Relaxed structures: Fm-3m Fe3Si(111) on R-3m NiCl2(0001)

3 cells of Fe3Si(111) on 4 of NiCl2(0001), with [11-2] along [2-1-10]; the film is strained by +0.3% and +0.3% in the plane and −0.4% along its normal. The learned potential PET-MAD placed the film on the substrate, for up to three pairs of terminations. DFT then relaxed up to 6 Å on each side of the interface, with the rest of the substrate held and the rest of the film rigid, and the same atoms of each slab alone.

The interface (32 Cl, 36 Fe, 16 Ni and 12 Si atoms), relaxed in r2SCAN+rVV10:
96
Lattice="6.8919 0 0 -3.4459 5.9685 0 0 0 48" pbc="T T F"
Cl 0 1.99 6.766
Cl 3.446 1.99 6.766
Cl -1.723 4.974 6.766
Cl 1.723 4.974 6.766
Ni 0 0 8.085
Ni 3.446 0 8.085
Ni -1.723 2.984 8.085
Ni 1.723 2.984 8.085
Cl 1.723 0.995 9.404
Cl 5.169 0.995 9.404
Cl 0 3.979 9.404
Cl 3.446 3.979 9.404
Cl 0 0 12.465
Cl 3.446 0 12.465
Cl -1.723 2.984 12.465
Cl 1.723 2.984 12.465
Ni 1.723 0.995 13.784
Ni 5.169 0.995 13.784
Ni 0 3.979 13.784
Ni 3.446 3.979 13.784
Cl 0 1.99 15.103
Cl 3.446 1.99 15.103
Cl -1.723 4.974 15.103
Cl 1.723 4.974 15.103
Cl 1.723 0.995 18.163
Cl 5.169 0.995 18.163
Cl 0 3.979 18.163
Cl 3.446 3.979 18.163
Ni 0 1.99 19.482
Ni 3.446 1.99 19.482
Ni -1.723 4.974 19.482
Ni 1.723 4.974 19.482
Cl 0 0 20.801
Cl 3.446 0 20.801
Cl -1.723 2.984 20.801
Cl 1.723 2.984 20.801
Cl 0.001 2.004 23.879
Cl 3.506 1.991 23.919
Cl 1.843 4.918 23.895
Cl -1.628 5.035 23.9
Ni 0.107 5.951 25.145
Ni 0.089 0.017 25.161
Ni -1.653 3.031 25.154
Ni 1.754 2.965 25.156
Cl 5.214 0.926 26.552
Cl 1.724 1.1 26.614
Cl 3.629 3.996 26.611
Cl 0.079 4.004 26.653
Fe 4.886 0.312 28.79
Fe 1.227 1.94 28.789
Fe -2.232 3.961 28.78
Fe 0.181 4.123 29.559
Fe 3.486 2.051 29.758
Fe -3.263 5.942 29.779
Fe -0.988 2.091 30.182
Fe 2.453 0.02 30.358
Fe 2.385 4.031 30.359
Si 4.746 0.083 31.219
Si 1.285 2.016 31.235
Si -2.188 4.024 31.231
Fe 0.132 4.03 31.991
Fe 0.132 0.043 32.092
Fe 3.574 2.038 32.082
Fe -1.012 2.048 32.816
Fe 2.436 0.039 32.858
Fe 2.416 4.025 32.859
Fe 4.729 0.051 33.639
Fe 1.272 2.036 33.643
Fe -2.163 4.02 33.641
Si 0.13 0.042 34.46
Si 3.576 2.031 34.46
Si 0.13 4.021 34.46
Fe 2.427 0.042 35.267
Fe -1.019 2.031 35.267
Fe 2.427 4.021 35.267
Fe 4.724 0.042 36.073
Fe 1.278 2.031 36.073
Fe -2.168 4.021 36.073
Fe 0.13 0.042 36.88
Fe 3.576 2.031 36.88
Fe 0.13 4.021 36.88
Si 2.427 0.042 37.686
Si -1.019 2.031 37.686
Si 2.427 4.021 37.686
Fe 4.724 0.042 38.493
Fe 1.278 2.031 38.493
Fe -2.168 4.021 38.493
Fe 0.13 0.042 39.299
Fe 3.576 2.031 39.299
Fe 0.13 4.021 39.299
Fe 2.427 0.042 40.106
Fe -1.019 2.031 40.106
Fe 2.427 4.021 40.106
Si 4.724 0.042 40.913
Si 1.278 2.031 40.913
Si -2.168 4.021 40.913

The strained slab of Fm-3m Fe3Si(111) alone (36 Fe and 12 Si atoms), relaxed in r2SCAN+rVV10:
48
Lattice="6.8919 0 0 -3.4459 5.9685 0 0 0 25.6" pbc="T T F"
Fe 1.443 2.199 6.74
Fe -2.244 4.045 6.741
Fe 1.437 5.897 6.741
Fe 0.272 0.173 7.623
Fe 3.71 1.954 7.625
Fe 0.096 4.04 7.625
Fe 2.509 4.047 8.056
Fe 2.511 0.06 8.283
Fe -0.945 2.055 8.284
Si 4.807 0.065 9.21
Si 1.359 2.055 9.197
Si -2.089 4.046 9.211
Fe 0.21 0.065 9.976
Fe 3.652 2.051 9.976
Fe 0.209 4.04 9.976
Fe 2.506 4.042 10.743
Fe 2.506 0.06 10.794
Fe -0.943 2.051 10.794
Fe 4.804 0.054 11.591
Fe 1.359 2.055 11.585
Fe -2.097 4.038 11.591
Si 0.205 0.056 12.397
Si 3.651 2.046 12.397
Si 0.205 4.035 12.397
Fe 2.502 0.056 13.203
Fe -0.944 2.046 13.203
Fe 2.502 4.035 13.203
Fe 4.8 0.056 14.01
Fe 1.354 2.046 14.01
Fe -2.092 4.035 14.01
Fe 0.205 0.056 14.816
Fe 3.651 2.046 14.816
Fe 0.205 4.035 14.816
Si 2.502 0.056 15.623
Si -0.944 2.046 15.623
Si 2.502 4.035 15.623
Fe 4.8 0.056 16.43
Fe 1.354 2.046 16.43
Fe -2.092 4.035 16.43
Fe 0.205 0.056 17.236
Fe 3.651 2.046 17.236
Fe 0.205 4.035 17.236
Fe 2.502 0.056 18.043
Fe -0.944 2.046 18.043
Fe 2.502 4.035 18.043
Si 4.8 0.056 18.849
Si 1.354 2.046 18.849
Si -2.092 4.035 18.849

The strained slab of Fm-3m Fe3Si(111) alone (36 Fe and 12 Si atoms), relaxed in r2SCAN+rVV10:
48
Lattice="6.8919 0 0 -3.4459 5.9685 0 0 0 25.6" pbc="T T F"
Fe 0.99 0.443 6.844
Fe 4.436 2.432 6.844
Fe 0.99 4.421 6.844
Fe 3.288 0.442 7.616
Fe -0.158 2.432 7.616
Fe 3.288 4.421 7.616
Si 5.585 0.442 8.31
Si 2.139 2.431 8.31
Si -1.307 4.421 8.31
Fe 0.99 0.441 9.144
Fe 4.436 2.431 9.144
Fe 0.99 4.42 9.144
Fe 3.287 0.441 10.003
Fe -0.159 2.43 10.003
Fe 3.287 4.42 10.003
Fe 5.584 0.442 10.767
Fe 2.138 2.431 10.767
Fe -1.307 4.421 10.767
Si 0.989 0.44 11.57
Si 4.435 2.43 11.57
Si 0.989 4.419 11.57
Fe 3.288 0.442 12.397
Fe -0.158 2.432 12.397
Fe 3.288 4.421 12.397
Fe 5.585 0.442 13.203
Fe 2.139 2.432 13.203
Fe -1.307 4.421 13.203
Fe 0.99 0.442 14.01
Fe 4.436 2.432 14.01
Fe 0.99 4.421 14.01
Si 3.288 0.442 14.816
Si -0.158 2.432 14.816
Si 3.288 4.421 14.816
Fe 5.585 0.442 15.623
Fe 2.139 2.432 15.623
Fe -1.307 4.421 15.623
Fe 0.99 0.442 16.43
Fe 4.436 2.432 16.43
Fe 0.99 4.421 16.43
Fe 3.288 0.442 17.236
Fe -0.158 2.432 17.236
Fe 3.288 4.421 17.236
Si 5.585 0.442 18.043
Si 2.139 2.432 18.043
Si -1.307 4.421 18.043
Fe 0.99 0.442 18.849
Fe 4.436 2.432 18.849
Fe 0.99 4.421 18.849

The interface (32 Cl, 36 Fe, 16 Ni and 12 Si atoms), relaxed in r2SCAN+rVV10:
96
Lattice="6.8919 0 0 -3.4459 5.9685 0 0 0 50.4" pbc="T T F"
Cl 0 1.99 7.662
Cl 3.446 1.99 7.662
Cl -1.723 4.974 7.662
Cl 1.723 4.974 7.662
Ni 0 0 8.981
Ni 3.446 0 8.981
Ni -1.723 2.984 8.981
Ni 1.723 2.984 8.981
Cl 1.723 0.995 10.299
Cl 5.169 0.995 10.299
Cl 0 3.979 10.299
Cl 3.446 3.979 10.299
Cl 0 0 13.36
Cl 3.446 0 13.36
Cl -1.723 2.984 13.36
Cl 1.723 2.984 13.36
Ni 1.723 0.995 14.679
Ni 5.169 0.995 14.679
Ni 0 3.979 14.679
Ni 3.446 3.979 14.679
Cl 0 1.99 15.998
Cl 3.446 1.99 15.998
Cl -1.723 4.974 15.998
Cl 1.723 4.974 15.998
Cl 1.723 0.995 19.058
Cl 5.169 0.995 19.058
Cl 0 3.979 19.058
Cl 3.446 3.979 19.058
Ni 0 1.99 20.377
Ni 3.446 1.99 20.377
Ni -1.723 4.974 20.377
Ni 1.723 4.974 20.377
Cl 0 0 21.696
Cl 3.446 0 21.696
Cl -1.723 2.984 21.696
Cl 1.723 2.984 21.696
Cl 0 1.991 24.787
Cl 3.444 1.992 24.787
Cl -1.724 4.975 24.787
Cl 1.724 4.976 24.788
Ni 0.003 0.001 26.104
Ni 3.444 0.001 26.102
Ni -1.724 2.987 26.103
Ni 1.722 2.987 26.106
Cl 1.724 1 27.436
Cl 5.171 0.993 27.429
Cl -0.004 3.981 27.436
Cl 3.446 3.979 27.439
Si 4.911 1.482 30.822
Si 1.458 3.462 30.819
Si -1.969 5.464 30.82
Fe 0.314 1.476 31.291
Fe 3.763 3.475 31.271
Fe 0.325 5.46 31.291
Fe 2.618 1.485 32.142
Fe -0.832 3.472 32.144
Fe 2.618 5.459 32.152
Fe 4.914 1.483 33.111
Fe 1.466 3.469 33.108
Fe -1.975 5.463 33.108
Si 0.32 1.48 33.819
Si 3.764 3.476 33.81
Si 0.323 5.461 33.819
Fe 2.62 1.485 34.622
Fe -0.83 3.473 34.623
Fe 2.619 5.462 34.627
Fe 4.918 1.487 35.482
Fe 1.471 3.477 35.481
Fe -1.973 5.468 35.481
Fe 0.324 1.49 36.261
Fe 3.77 3.479 36.261
Fe 0.324 5.469 36.261
Si 2.622 1.49 37.068
Si -0.824 3.479 37.068
Si 2.622 5.469 37.068
Fe 4.919 1.49 37.874
Fe 1.473 3.479 37.874
Fe -1.973 5.469 37.874
Fe 0.324 1.49 38.681
Fe 3.77 3.479 38.681
Fe 0.324 5.469 38.681
Fe 2.622 1.49 39.487
Fe -0.824 3.479 39.487
Fe 2.622 5.469 39.487
Si 4.919 1.49 40.294
Si 1.473 3.479 40.294
Si -1.973 5.469 40.294
Fe 0.324 1.49 41.1
Fe 3.77 3.479 41.1
Fe 0.324 5.469 41.1
Fe 2.622 1.49 41.907
Fe -0.824 3.479 41.907
Fe 2.622 5.469 41.907
Fe 4.919 1.49 42.713
Fe 1.473 3.479 42.713
Fe -1.973 5.469 42.713

The strained slab of Fm-3m Fe3Si(111) alone (36 Fe and 12 Si atoms), relaxed in r2SCAN+rVV10:
48
Lattice="6.8919 0 0 -3.4459 5.9685 0 0 0 25.6" pbc="T T F"
Si 4.913 1.482 6.954
Si 1.467 3.471 6.954
Si -1.979 5.461 6.954
Fe 0.318 1.482 7.424
Fe 3.764 3.472 7.424
Fe 0.318 5.461 7.424
Fe 2.616 1.483 8.291
Fe -0.829 3.473 8.291
Fe 2.616 5.462 8.291
Fe 4.913 1.482 9.243
Fe 1.467 3.471 9.243
Fe -1.978 5.461 9.243
Si 0.319 1.481 9.949
Si 3.765 3.471 9.949
Si 0.319 5.46 9.949
Fe 2.615 1.48 10.764
Fe -0.831 3.47 10.764
Fe 2.615 5.459 10.764
Fe 4.914 1.483 11.617
Fe 1.468 3.473 11.617
Fe -1.978 5.462 11.617
Fe 0.319 1.484 12.397
Fe 3.765 3.474 12.397
Fe 0.319 5.463 12.397
Si 2.616 1.484 13.203
Si -0.83 3.474 13.203
Si 2.616 5.463 13.203
Fe 4.914 1.484 14.01
Fe 1.468 3.474 14.01
Fe -1.978 5.463 14.01
Fe 0.319 1.484 14.816
Fe 3.765 3.474 14.816
Fe 0.319 5.463 14.816
Fe 2.616 1.484 15.623
Fe -0.83 3.474 15.623
Fe 2.616 5.463 15.623
Si 4.914 1.484 16.43
Si 1.468 3.474 16.43
Si -1.978 5.463 16.43
Fe 0.319 1.484 17.236
Fe 3.765 3.474 17.236
Fe 0.319 5.463 17.236
Fe 2.616 1.484 18.043
Fe -0.83 3.474 18.043
Fe 2.616 5.463 18.043
Fe 4.914 1.484 18.849
Fe 1.468 3.474 18.849
Fe -1.978 5.463 18.849
